Relaxed structures: Fm-3m AgBr(111) on F-43m GaAs(111)A

4 cells of AgBr(111) on 4 of GaAs(111)A, with [1-10] along [10-1]; the film is strained by −1.6% and −1.6% in the plane and +2.6% along its normal. The learned potential PET-MAD placed the film on the substrate, for up to three pairs of terminations. DFT then relaxed up to 6 Å on each side of the interface, with the rest of the substrate held and the rest of the film rigid, and the same atoms of each slab alone.

The interface (28 Ag, 28 As, 28 Br and 28 Ga atoms), relaxed in r2SCAN+rVV10:
112
Lattice="7.9899 0 0 3.9949 6.9194 0 0 0 60.48" pbc="T T F"
As 4.051 2.331 6.868
As 7.944 2.33 6.87
As 5.997 5.704 6.865
Ga 5.997 3.459 7.945
Ga 0.418 0.232 7.966
Ga 3.59 0.231 7.963
Ga 2.004 2.982 7.963
As 5.994 3.458 10.399
As 9.989 3.481 10.373
As 8.008 6.909 10.376
As 11.969 6.908 10.376
Ga 1.998 1.155 11.201
Ga 5.993 1.17 11.197
Ga 4.011 4.605 11.197
Ga 7.975 4.605 11.197
As 1.998 1.153 13.654
As 5.992 1.153 13.654
As 3.995 4.613 13.654
As 7.99 4.613 13.654
Ga 3.995 2.307 14.47
Ga 7.99 2.307 14.47
Ga 5.992 5.766 14.47
Ga 9.987 5.766 14.47
As 3.995 2.307 16.916
As 7.99 2.307 16.916
As 5.992 5.766 16.916
As 9.987 5.766 16.916
Ga 0 0 17.732
Ga 3.995 0 17.732
Ga 1.998 3.46 17.732
Ga 5.992 3.46 17.732
As 0 0 20.178
As 3.995 0 20.178
As 1.998 3.46 20.178
As 5.992 3.46 20.178
Ga 1.998 1.153 20.994
Ga 5.992 1.153 20.994
Ga 3.995 4.613 20.994
Ga 7.99 4.613 20.994
As 1.998 1.153 23.44
As 5.992 1.153 23.44
As 3.995 4.613 23.44
As 7.99 4.613 23.44
Ga 3.979 2.308 24.255
Ga 7.988 2.302 24.258
Ga 5.995 5.754 24.256
Ga 9.999 5.784 24.266
As 7.979 2.244 26.7
As 3.87 2.351 26.729
As 5.944 5.681 26.72
As 10.133 5.899 26.734
Ga 7.971 6.892 27.14
Ga 5.971 3.344 27.474
Ga 9.828 3.6 27.458
Ga 0.182 0.062 27.865
Br 9.408 4.216 29.749
Br 5.664 2.89 29.798
As 1.007 0.201 30.077
Ag 3.976 4.949 31.069
Ag 6.727 0.524 31.244
Ag 6.662 5.726 31.511
Ag 8.936 2.215 31.725
Br 4.769 0.038 32.88
Br 2.988 3.525 33.122
Br 7.02 3.56 33.215
Br 0.96 0.061 33.686
Ag 6.76 1.178 34.876
Ag 9.006 4.73 34.876
Ag 3.053 1.256 34.955
Ag 4.954 4.564 34.962
Br 4.955 2.346 36.638
Br 8.95 2.346 36.638
Br 6.952 5.805 36.638
Br 10.947 5.805 36.638
Ag 0.96 0.039 38.337
Ag 4.955 0.039 38.337
Ag 2.957 3.499 38.337
Ag 6.952 3.499 38.337
Br 2.957 1.192 40.037
Br 6.952 1.192 40.037
Br 4.955 4.652 40.037
Br 8.95 4.652 40.037
Ag 4.955 2.346 41.736
Ag 8.95 2.346 41.736
Ag 6.952 5.805 41.736
Ag 10.947 5.805 41.736
Br 0.96 0.039 43.435
Br 4.955 0.039 43.435
Br 2.957 3.499 43.435
Br 6.952 3.499 43.435
Ag 2.957 1.192 45.135
Ag 6.952 1.192 45.135
Ag 4.955 4.652 45.135
Ag 8.95 4.652 45.135
Br 4.955 2.346 46.834
Br 8.95 2.346 46.834
Br 6.952 5.805 46.834
Br 10.947 5.805 46.834
Ag 0.963 0.174 48.569
Ag 4.958 0.174 48.569
Ag 2.954 3.361 48.551
Ag 6.949 3.361 48.551
Br 4.951 4.672 49.978
Br 8.946 4.672 49.978
Br 2.951 1.119 50.589
Br 6.946 1.119 50.589
Ag 6.952 5.724 51.865
Ag 10.947 5.724 51.865
Ag 4.974 2.732 52.062
Ag 8.969 2.732 52.062
Br 2.982 3.821 53.582
Br 6.977 3.821 53.582

The strained slab of Fm-3m AgBr(111) alone (28 Ag and 28 Br atoms), relaxed in r2SCAN+rVV10:
56
Lattice="7.9899 0 0 3.9949 6.9194 0 0 0 38.4" pbc="T T F"
Br 5.725 4.142 7.296
Br 9.729 4.132 7.311
Ag 3.699 5.191 8.813
Ag 7.689 5.181 8.804
Ag 9.026 2.439 9.124
Ag 5.03 2.456 9.12
Br 0.815 0.149 10.426
Br 4.81 0.149 10.403
Br 2.987 3.512 11.022
Br 6.987 3.507 11.017
Ag 2.926 1.072 12.407
Ag 6.894 1.071 12.414
Ag 4.989 4.841 12.429
Ag 8.978 4.857 12.418
Br 4.966 2.356 14.159
Br 8.961 2.356 14.159
Br 6.963 5.816 14.159
Br 10.958 5.816 14.159
Ag 0.971 0.049 15.859
Ag 4.966 0.049 15.859
Ag 2.968 3.509 15.859
Ag 6.963 3.509 15.859
Br 2.968 1.203 17.558
Br 6.963 1.203 17.558
Br 4.966 4.662 17.558
Br 8.961 4.662 17.558
Ag 4.966 2.356 19.257
Ag 8.961 2.356 19.257
Ag 6.963 5.816 19.257
Ag 10.958 5.816 19.257
Br 0.971 0.049 20.957
Br 4.966 0.049 20.957
Br 2.968 3.509 20.957
Br 6.963 3.509 20.957
Ag 2.968 1.203 22.656
Ag 6.963 1.203 22.656
Ag 4.966 4.662 22.656
Ag 8.961 4.662 22.656
Br 4.966 2.356 24.355
Br 8.961 2.356 24.355
Br 6.963 5.816 24.355
Br 10.958 5.816 24.355
Ag 0.974 0.184 26.09
Ag 4.969 0.184 26.09
Ag 2.966 3.371 26.072
Ag 6.96 3.371 26.072
Br 4.962 4.682 27.499
Br 8.957 4.682 27.499
Br 2.962 1.129 28.11
Br 6.957 1.129 28.11
Ag 6.963 5.735 29.386
Ag 10.958 5.735 29.386
Ag 4.985 2.742 29.583
Ag 8.98 2.742 29.583
Br 2.993 3.831 31.104
Br 6.988 3.831 31.104

The interface (28 Ag, 28 As, 28 Br and 28 Ga atoms), relaxed in r2SCAN+rVV10:
112
Lattice="7.9899 0 0 3.9949 6.9194 0 0 0 60.48" pbc="T T F"
Ga 7.99 0.002 7.64
As 4 2.304 8.506
As 7.991 2.205 8.93
As 5.91 5.815 8.921
As 10.081 5.816 8.927
Ga 3.998 0.146 9.588
Ga 2.131 3.383 9.582
Ga 5.864 3.388 9.587
Ga 0.01 0 10.149
As 5.997 3.462 12.115
As 9.984 3.462 12.111
As 7.992 6.913 12.115
As 0.001 0.001 12.45
Ga 1.998 1.153 13.004
Ga 5.992 1.153 13.004
Ga 3.995 4.613 13.004
Ga 7.99 4.613 13.004
As 1.998 1.153 15.45
As 5.992 1.153 15.45
As 3.995 4.613 15.45
As 7.99 4.613 15.45
Ga 3.995 2.307 16.266
Ga 7.99 2.307 16.266
Ga 5.992 5.766 16.266
Ga 9.987 5.766 16.266
As 3.995 2.307 18.712
As 7.99 2.307 18.712
As 5.992 5.766 18.712
As 9.987 5.766 18.712
Ga 0 0 19.528
Ga 3.995 0 19.528
Ga 1.998 3.46 19.528
Ga 5.992 3.46 19.528
As 0 0 21.974
As 3.995 0 21.974
As 1.998 3.46 21.974
As 5.992 3.46 21.974
Ga 1.998 1.153 22.79
Ga 5.992 1.153 22.79
Ga 3.995 4.613 22.79
Ga 7.99 4.613 22.79
As 5.996 1.145 25.237
As 1.99 1.195 25.235
As 3.992 4.615 25.235
As 7.996 4.619 25.239
Ga 5.991 5.803 25.988
Ga 4.01 2.31 26.058
Ga 7.967 2.318 26.088
Ga 9.995 5.762 26.089
As 7.977 2.157 28.515
As 3.979 2.256 28.529
As 5.788 5.731 28.469
As 10.065 5.752 28.538
Ga 7.948 6.746 28.775
Ga 6.071 3.431 29.093
Ga 9.883 3.442 29.083
Ag 11.867 6.919 29.796
Ag 6.365 6.519 30.947
Br 1.971 3.366 31.671
Br 6.082 3.681 31.669
Br 4.586 0.174 32.101
Br 0.125 0.065 32.451
Ag 3.767 4.51 33.455
Ag 2.42 1.274 33.613
Ag 8.37 4.815 33.632
Ag 6.333 1.718 33.718
Br 4.301 2.603 35.33
Br 8.396 2.602 35.33
Br 6.351 5.961 35.371
Br 10.303 6.046 35.473
Ag 0.322 0.254 37.062
Ag 4.316 0.254 37.062
Ag 2.319 3.713 37.062
Ag 6.314 3.713 37.062
Br 2.319 1.407 38.761
Br 6.314 1.407 38.761
Br 4.316 4.867 38.761
Br 8.311 4.867 38.761
Ag 4.316 2.56 40.46
Ag 8.311 2.56 40.46
Ag 6.314 6.02 40.46
Ag 10.309 6.02 40.46
Br 0.322 0.254 42.16
Br 4.316 0.254 42.16
Br 2.319 3.713 42.16
Br 6.314 3.713 42.16
Ag 2.319 1.407 43.859
Ag 6.314 1.407 43.859
Ag 4.316 4.867 43.859
Ag 8.311 4.867 43.859
Br 4.316 2.56 45.558
Br 8.311 2.56 45.558
Br 6.314 6.02 45.558
Br 10.309 6.02 45.558
Ag 0.322 0.254 47.257
Ag 4.316 0.254 47.257
Ag 2.319 3.713 47.257
Ag 6.314 3.713 47.257
Br 2.321 1.416 48.921
Br 6.316 1.416 48.921
Br 4.323 4.865 48.999
Br 8.318 4.865 48.999
Ag 4.314 2.578 50.654
Ag 8.309 2.578 50.654
Ag 6.31 6.001 50.787
Ag 10.305 6.001 50.787
Br 0.318 0.3 52.304
Br 4.313 0.3 52.304
Ag 4.298 4.72 52.593
Ag 8.293 4.72 52.593
Br 2.305 3.078 52.811
Br 6.3 3.078 52.811

The strained slab of Fm-3m AgBr(111) alone (28 Ag and 28 Br atoms), relaxed in r2SCAN+rVV10:
56
Lattice="7.9899 0 0 3.9949 6.9194 0 0 0 35.84" pbc="T T F"
Br 4.423 1.199 6.943
Ag 9.813 6.199 7.804
Ag 6.908 6.303 7.862
Br 0.36 0.51 8.133
Br 2.369 3.744 8.152
Br 6.379 3.817 8.171
Ag 6.219 1.448 9.717
Ag 4.338 4.976 9.694
Ag 2.358 1.468 9.816
Ag 8.354 4.775 9.862
Br 4.327 2.53 11.453
Br 6.324 6.046 11.497
Br 10.3 6.052 11.472
Br 8.3 2.553 11.598
Ag 0.32 0.254 13.209
Ag 4.315 0.254 13.209
Ag 2.317 3.713 13.209
Ag 6.312 3.713 13.209
Br 2.317 1.407 14.908
Br 6.312 1.407 14.908
Br 4.315 4.867 14.908
Br 8.309 4.867 14.908
Ag 4.315 2.56 16.607
Ag 8.309 2.56 16.607
Ag 6.312 6.02 16.607
Ag 10.307 6.02 16.607
Br 0.32 0.254 18.306
Br 4.315 0.254 18.306
Br 2.317 3.713 18.306
Br 6.312 3.713 18.306
Ag 2.317 1.407 20.006
Ag 6.312 1.407 20.006
Ag 4.315 4.867 20.006
Ag 8.309 4.867 20.006
Br 4.315 2.56 21.705
Br 8.309 2.56 21.705
Br 6.312 6.02 21.705
Br 10.307 6.02 21.705
Ag 0.32 0.254 23.404
Ag 4.315 0.254 23.404
Ag 2.317 3.713 23.404
Ag 6.312 3.713 23.404
Br 2.319 1.416 25.068
Br 6.314 1.416 25.068
Br 4.321 4.865 25.146
Br 8.316 4.865 25.146
Ag 4.312 2.578 26.801
Ag 8.307 2.578 26.801
Ag 6.308 6.001 26.933
Ag 10.303 6.001 26.933
Br 0.316 0.3 28.451
Br 4.311 0.3 28.451
Ag 4.296 4.719 28.741
Ag 8.291 4.719 28.741
Br 2.303 3.078 28.958
Br 6.298 3.078 28.958

The interface (28 Ag, 28 As, 28 Br and 28 Ga atoms), relaxed in r2SCAN+rVV10:
112
Lattice="7.9899 0 0 3.9949 6.9194 0 0 0 60.48" pbc="T T F"
As 4.051 2.331 7.511
As 7.944 2.33 7.513
As 5.997 5.704 7.508
Ga 0.418 0.232 8.61
Ga 3.59 0.231 8.607
Ga 2.004 2.982 8.607
Ga 5.997 3.459 8.588
As 5.994 3.458 11.042
As 9.989 3.481 11.016
As 8.008 6.909 11.02
As 11.969 6.908 11.019
Ga 1.998 1.155 11.844
Ga 5.993 1.17 11.84
Ga 4.011 4.605 11.841
Ga 7.975 4.605 11.84
As 1.998 1.153 14.298
As 5.992 1.153 14.298
As 3.995 4.613 14.298
As 7.99 4.613 14.298
Ga 3.995 2.307 15.113
Ga 7.99 2.307 15.113
Ga 5.992 5.766 15.113
Ga 9.987 5.766 15.113
As 3.995 2.307 17.56
As 7.99 2.307 17.56
As 5.992 5.766 17.56
As 9.987 5.766 17.56
Ga 0 0 18.375
Ga 3.995 0 18.375
Ga 1.998 3.46 18.375
Ga 5.992 3.46 18.375
As 0 0 20.822
As 3.995 0 20.822
As 1.998 3.46 20.822
As 5.992 3.46 20.822
Ga 1.998 1.153 21.637
Ga 5.992 1.153 21.637
Ga 3.995 4.613 21.637
Ga 7.99 4.613 21.637
As 1.998 1.153 24.083
As 5.992 1.153 24.083
As 3.995 4.613 24.083
As 7.99 4.613 24.083
Ga 5.993 5.775 24.685
Ga 4.016 2.296 24.942
Ga 7.97 2.296 24.942
Ga 9.988 5.79 25.008
As 5.985 5.566 27.094
As 3.883 2.276 27.402
As 8.111 2.287 27.398
As 9.987 5.693 27.517
Ga 5.998 3.318 28.016
Ga 4.093 6.868 28.101
Ga 7.885 6.855 28.079
Ga 2.002 3.429 28.603
As 5.984 6.37 29.758
Ag 5.936 3.961 30.564
Ag 1.925 3.333 31.003
Br 5.962 1.415 31.234
Br 1.947 0.804 32.151
Br 3.871 4.575 32.466
Br 8.017 4.574 32.488
Ag 9.903 6.56 33.366
Ag 3.975 2.098 33.735
Ag 7.82 2.075 33.716
Ag 5.912 5.609 34.075
Br 5.9 3.238 35.538
Br 7.972 6.81 35.485
Br 11.807 6.805 35.477
Br 1.902 3.227 35.562
Ag 1.894 0.98 37.202
Ag 5.889 0.98 37.202
Ag 3.892 4.439 37.202
Ag 7.886 4.439 37.202
Br 3.892 2.133 38.901
Br 7.887 2.133 38.901
Br 5.889 5.593 38.901
Br 9.884 5.593 38.901
Ag 5.889 3.286 40.601
Ag 9.884 3.286 40.601
Ag 7.887 6.746 40.601
Ag 11.881 6.746 40.601
Br 1.894 0.98 42.3
Br 5.889 0.98 42.3
Br 3.892 4.439 42.3
Br 7.886 4.439 42.3
Ag 3.892 2.133 43.999
Ag 7.887 2.133 43.999
Ag 5.889 5.593 43.999
Ag 9.884 5.593 43.999
Br 5.889 3.286 45.698
Br 9.884 3.286 45.698
Br 7.887 6.746 45.698
Br 11.881 6.746 45.698
Ag 1.894 0.98 47.398
Ag 5.889 0.98 47.398
Ag 3.892 4.439 47.398
Ag 7.886 4.439 47.398
Br 3.898 2.132 49.139
Br 7.893 2.132 49.139
Br 5.891 5.602 49.061
Br 9.886 5.602 49.061
Ag 7.884 6.763 50.795
Ag 11.879 6.763 50.795
Ag 1.891 3.267 50.927
Ag 5.885 3.267 50.927
Br 3.888 4.485 52.444
Br 7.883 4.485 52.444
Ag 3.873 1.986 52.734
Ag 7.868 1.986 52.734
Br 1.88 0.344 52.952
Br 5.875 0.344 52.952
